Relaxed structures from a DFT study of these cases:
- RuO4 adsorbed on a full inhibitor layer of butyltrihydroxysilane (bound by Si(nBu)(OH)3 + NH2* → SiC4H11O3* + NH3; 3.4 per nm²) on amorphous Si3N4 with 4.3 NH2 and 4.3 NH per nm²
- the reaction [C4H10O3Si]H* + RuO4 → [C4H10O3Si]ORuO2(OH)* at a full inhibitor layer of butyltrihydroxysilane (bound by Si(nBu)(OH)3 + NH2* → SiC4H11O3* + NH3; 3.4 per nm²) on amorphous Si3N4 with 4.3 NH2 and 4.3 NH per nm²
- the reaction RuO4 → RuO4* (in which the surface's Si-N bond parts) at a full inhibitor layer of butyltrihydroxysilane (bound by Si(nBu)(OH)3 + NH2* → SiC4H11O3* + NH3; 3.4 per nm²) on amorphous Si3N4 with 4.3 NH2 and 4.3 NH per nm²
- RuO4 adsorbed on a full inhibitor layer of butyltrihydroxysilane (bound by Si(nBu)(OH)3 + NH2* → SiC4H11O3* + NH3; 3.4 per nm²), less one molecule per cell, on amorphous Si3N4 with 4.3 NH2 and 4.3 NH per nm²
- the reaction [C4H10O3Si]H* + RuO4 → [C4H10O3Si]ORuO2(OH)* at a full inhibitor layer of butyltrihydroxysilane (bound by Si(nBu)(OH)3 + NH2* → SiC4H11O3* + NH3; 3.4 per nm²), less one molecule per cell, on amorphous Si3N4 with 4.3 NH2 and 4.3 NH per nm²
- the reaction RuO4 → RuO4* (in which the surface's Si-N bond parts) at a full inhibitor layer of butyltrihydroxysilane (bound by Si(nBu)(OH)3 + NH2* → SiC4H11O3* + NH3; 3.4 per nm²), less one molecule per cell, on amorphous Si3N4 with 4.3 NH2 and 4.3 NH per nm²

They can include metastable forms and reference structures, such as a clean host or a free molecule. Learned potentials proposed many of the starting structures, and made any amorphous part.

A slab (C12H55N43O13RuSi34), relaxed in r2SCAN+rVV10 with the first 39 atoms held:
158
Lattice="10.7284 0 0 0.5929 10.8538 0 0 0 27.5" pbc="T T F"
H 2.188 4.547 6
H 5.754 2.33 6.18
H 10.494 4.261 6.169
H 3.997 7.335 6.398
H 6.981 8.052 6.417
H 3.483 2.948 6.589
H 6.258 10.457 6.727
H 5.228 4.859 6.786
Si 1.007 4.577 6.898
H 1.956 8.568 7.009
H 10.335 1.802 7.178
N 3.734 6.919 7.282
Si 5.192 1.868 7.478
N 3.711 2.662 7.536
N 8.811 6.255 7.483
H 2.967 10.382 7.474
N 5.474 0.144 7.553
H 8.732 0.884 7.605
H 11.187 8.916 7.608
N 0.959 6.191 7.706
Si 7.428 7.49 7.714
N 8.138 0.096 7.828
Si 4.791 5.75 7.882
Si 2.231 7.385 7.867
N 10.335 8.554 8.019
N 1.193 3.546 8.275
Si 10.277 6.88 8.401
N 3.258 10.443 8.433
Si 10.619 2.415 8.501
N 6.178 6.616 8.522
Si 6.697 0.455 8.707
N 6.376 2.136 8.839
Si 2.889 3.427 8.774
Si 9.291 9.658 8.783
Si 8.696 4.95 8.914
N 7.897 8.588 8.904
N 9.094 3.269 8.985
N 3.942 4.813 9.137
N 2.371 7.853 9.543
Si 2.267 0.795 9.619
N 0.548 1.144 9.557
Si 3.483 9.261 9.631
Si 7.492 3.028 9.842
N 9.793 5.971 9.787
N 7.274 4.745 9.892
N 3.091 2.257 9.992
N 4.977 8.631 9.996
Si 6.633 8.932 10.026
Si 6.415 6.198 10.219
N 7.1 10.538 10.336
N 9.644 10.537 10.299
Si 3.923 5.078 10.823
N 3.42 10.552 10.818
Si 10.521 0.279 10.884
Si 1.978 7.06 11.098
N 6.962 7.621 11.134
N 5.001 6.271 11.237
N 2.306 5.338 11.289
Si 10.034 5.754 11.449
N 7.783 2.454 11.453
Si 8.426 10.347 11.498
Si 3.657 2.439 11.623
N 4.641 3.782 11.608
Si 4.767 7.938 11.623
N 0.965 9.688 11.59
N 0.396 7.054 11.742
N 10.518 4.118 11.803
N 4.734 1.26 12.248
N 3.054 7.984 12.153
N 10.471 1.36 12.256
Si 9.418 2.774 12.258
N 8.972 8.851 12.297
Si 4.365 10.711 12.284
Si 1.435 4.234 12.353
Si 10.638 8.571 12.381
N 2.201 2.686 12.54
H 5.05 4.033 12.502
N 8.715 6.036 12.496
Si 7.925 7.521 12.536
Si 6.452 1.757 12.568
N 5.228 9.279 12.634
Si 2.141 9.375 12.812
N 7.368 0.357 12.887
Si 1.258 1.409 13.22
H 8.569 5.345 13.226
N 2.91 10.839 13.325
H 5.9 9.241 13.384
H 7.971 10.704 13.769
N 6.209 2.79 13.892
N 9.011 3.269 13.862
O 1.396 4.88 13.86
H 3.17 7.085 13.862
O 7.107 7.611 13.947
N 0.849 8.801 13.865
H 6.85 3.515 14.169
H 5.299 2.859 14.322
H 9.826 3.641 14.334
H 8.576 2.575 14.457
H 1.018 8.022 14.494
O 0.805 1.784 14.74
O 3.028 6.8 14.789
O 3.662 4.197 15.019
Si 2.44 5.296 15.037
H 10.976 10.006 14.954
O 8.109 9.522 15.413
Si 7.567 7.991 15.488
H 4.38 4.351 15.649
H 5.186 9.681 15.635
H 9.009 9.835 15.632
O 10.556 10.65 15.607
Si 0.084 1.119 16.047
O 8.782 6.996 15.958
H 5.395 7.105 16.093
H 9.891 3.324 16.303
H 0.51 5.639 16.46
C 6.034 7.88 16.531
H 8.637 2.163 16.629
C 1.527 5.27 16.649
H 8.623 6.289 16.596
C 5.252 9.205 16.622
O 5.918 4.16 16.747
H 2.106 0.543 16.833
H 4.283 1.072 16.756
C 9.688 2.393 16.84
H 2.206 7.96 16.825
H 1.432 4.206 16.904
H 4.217 8.994 16.913
O 1.234 0.784 17.159
H 6.882 10.427 17.298
H 6.282 7.551 17.548
C 5.862 10.192 17.611
C 4.458 0.619 17.739
H 0.744 7.678 17.745
H 3.239 5.92 17.836
C 2.149 6.054 17.815
C 1.832 7.546 17.766
O 8.439 4.747 18.015
H 3.494 0.423 18.215
C 9.881 2.689 18.331
Ru 6.599 4.453 18.267
H 10.375 4.752 18.33
H 4.974 1.36 18.35
H 0.201 2.544 18.612
H 5.937 9.708 18.593
C 9.554 4.139 18.717
H 1.791 5.653 18.773
C 2.423 8.308 18.944
H 2.213 9.376 18.869
H 9.344 1.96 18.954
H 3.509 8.179 18.99
H 7.718 2.49 19.063
O 6.793 2.78 19.083
O 6.096 5.558 19.418
H 2.013 7.948 19.892
C 9.442 4.365 20.212
H 9.286 5.422 20.43
H 8.618 3.797 20.648
H 10.366 4.045 20.697
